Relaxed structures: P21/c Pt5Se4(001) on Im-3m W(100)

2 cells of Pt5Se4(001) on 6 of W(100), with [100] along [001]; the film is strained by +2.2% and −4.3% in the plane and +1.0% along its normal. The learned potential PET-MAD placed the film on the substrate, for up to three pairs of terminations. DFT then relaxed up to 6 Å on each side of the interface, with the rest of the substrate held and the rest of the film rigid, and the same atoms of each slab alone.

The interface (30 Pt, 24 Se and 48 W atoms), relaxed in r2SCAN+rVV10:
102
Lattice="6.3177 0 0 0 9.4765 0 0 0 40.96" pbc="T T F"
W 1.586 1.579 6.772
W 4.745 1.579 6.772
W 1.586 4.738 6.772
W 4.745 4.738 6.772
W 1.586 7.897 6.772
W 4.745 7.897 6.772
W 0.002 0.001 8.167
W 3.161 0.001 8.167
W 0.002 3.159 8.167
W 3.161 3.159 8.167
W 0.002 6.318 8.167
W 3.161 6.318 8.167
W 1.58 1.579 9.817
W 4.739 1.579 9.817
W 1.58 4.738 9.817
W 4.739 4.738 9.817
W 1.58 7.897 9.817
W 4.739 7.897 9.817
W 0 0 11.361
W 3.159 0 11.361
W 0 3.159 11.361
W 3.159 3.159 11.361
W 0 6.318 11.361
W 3.159 6.318 11.361
W 1.575 1.581 12.946
W 1.58 7.893 12.946
W 4.736 1.586 12.957
W 1.578 4.739 12.968
W 4.738 4.739 12.97
W 4.737 7.89 12.959
W 6.311 0.006 14.496
W 3.159 3.168 14.502
W 6.311 3.168 14.525
W 3.165 6.309 14.531
W 6.311 6.312 14.509
W 3.158 9.468 14.492
W 1.576 1.564 16.074
W 4.745 1.595 16.119
W 1.576 4.742 16.142
W 1.564 7.912 16.073
W 4.734 7.882 16.132
W 4.75 4.737 16.192
W 6.284 0.09 17.616
W 0.091 3.033 17.648
W 3.075 3.136 17.552
W 0.1 6.354 17.593
W 3.065 6.412 17.649
W 3.155 9.408 17.559
Pt 4.704 4.758 19.158
Pt 4.66 0.039 19.741
Se 2.721 8.047 19.718
Se 0.26 1.508 19.907
Se 2.84 3.299 19.99
Se 0.177 6.232 20.087
Pt 3.623 6.276 21.319
Pt 5.643 3.196 21.462
Pt 1.447 9.469 21.528
Pt 3.594 1.575 21.617
Pt 1.461 4.733 21.557
Pt 5.652 7.899 21.642
Se 4.791 4.878 22.996
Se 2.341 7.684 23.011
Se 4.803 0.134 23.127
Se 2.294 3.012 23.133
Pt 0.383 1.593 23.4
Pt 0.414 6.272 23.426
Pt 3.545 3.918 25.119
Pt 3.545 8.656 25.119
Se 1.633 0.614 25.428
Se 1.633 5.352 25.428
Se 5.454 2.494 25.499
Se 5.454 7.232 25.499
Pt 4.581 0.783 27.022
Pt 2.484 2.361 26.994
Pt 4.581 5.521 27.022
Pt 2.484 7.099 26.994
Pt 0.358 3.945 27.052
Pt 0.358 8.683 27.052
Se 3.709 3.817 28.543
Se 3.709 8.555 28.543
Se 1.212 0.955 28.62
Se 1.212 5.693 28.62
Pt 5.614 2.389 28.929
Pt 5.614 7.127 28.929
Pt 2.457 0.028 30.641
Pt 2.457 4.766 30.641
Se 4.391 1.438 30.98
Se 0.572 3.3 30.964
Se 4.391 6.176 30.98
Se 0.572 8.038 30.964
Pt 1.413 1.577 32.549
Pt 3.475 3.215 32.493
Pt 5.641 4.679 32.54
Pt 1.413 6.316 32.549
Pt 3.475 7.953 32.493
Pt 5.641 9.418 32.54
Se 2.633 0.123 34.11
Se 2.633 4.861 34.11
Pt 4.554 1.574 34.225
Se 0.149 3.01 34.211
Pt 4.554 6.313 34.225
Se 0.149 7.748 34.211

The strained slab of P21/c Pt5Se4(001) alone (30 Pt and 24 Se atoms), relaxed in r2SCAN+rVV10:
54
Lattice="6.3177 0 0 0 9.4765 0 0 0 28" pbc="T T F"
Pt 4.604 0.002 6.766
Se 2.717 3.28 6.829
Pt 4.604 4.74 6.766
Se 2.716 8.018 6.829
Se 0.197 1.438 6.963
Se 0.197 6.177 6.963
Pt 3.535 1.598 8.495
Pt 5.666 3.107 8.542
Pt 1.435 4.715 8.499
Pt 3.535 6.336 8.495
Pt 5.666 7.845 8.542
Pt 1.434 9.454 8.499
Se 4.779 0.119 10.053
Se 2.283 2.981 10.055
Se 4.779 4.857 10.053
Se 2.283 7.719 10.055
Pt 0.391 1.535 10.396
Pt 0.391 6.273 10.396
Pt 3.535 3.903 12.098
Pt 3.535 8.641 12.098
Se 1.622 0.599 12.407
Se 1.622 5.338 12.407
Se 5.444 2.479 12.477
Se 5.444 7.218 12.477
Pt 4.571 0.768 14
Pt 2.474 2.346 13.973
Pt 0.348 3.93 14.031
Pt 4.571 5.507 14
Pt 2.474 7.085 13.973
Pt 0.348 8.668 14.031
Se 3.699 3.802 15.522
Se 3.699 8.54 15.522
Se 1.202 0.941 15.599
Se 1.202 5.679 15.599
Pt 5.604 2.374 15.907
Pt 5.604 7.112 15.907
Pt 2.446 0.013 17.62
Pt 2.446 4.751 17.62
Se 0.562 3.286 17.942
Se 0.562 8.024 17.942
Se 4.381 1.424 17.959
Se 4.381 6.162 17.959
Pt 1.403 1.563 19.528
Pt 3.465 3.2 19.471
Pt 5.63 4.665 19.518
Pt 1.403 6.301 19.528
Pt 3.465 7.938 19.471
Pt 5.63 9.403 19.518
Se 2.623 0.109 21.088
Se 2.623 4.847 21.088
Pt 4.544 1.56 21.203
Se 0.139 2.995 21.19
Pt 4.544 6.298 21.203
Se 0.139 7.734 21.19
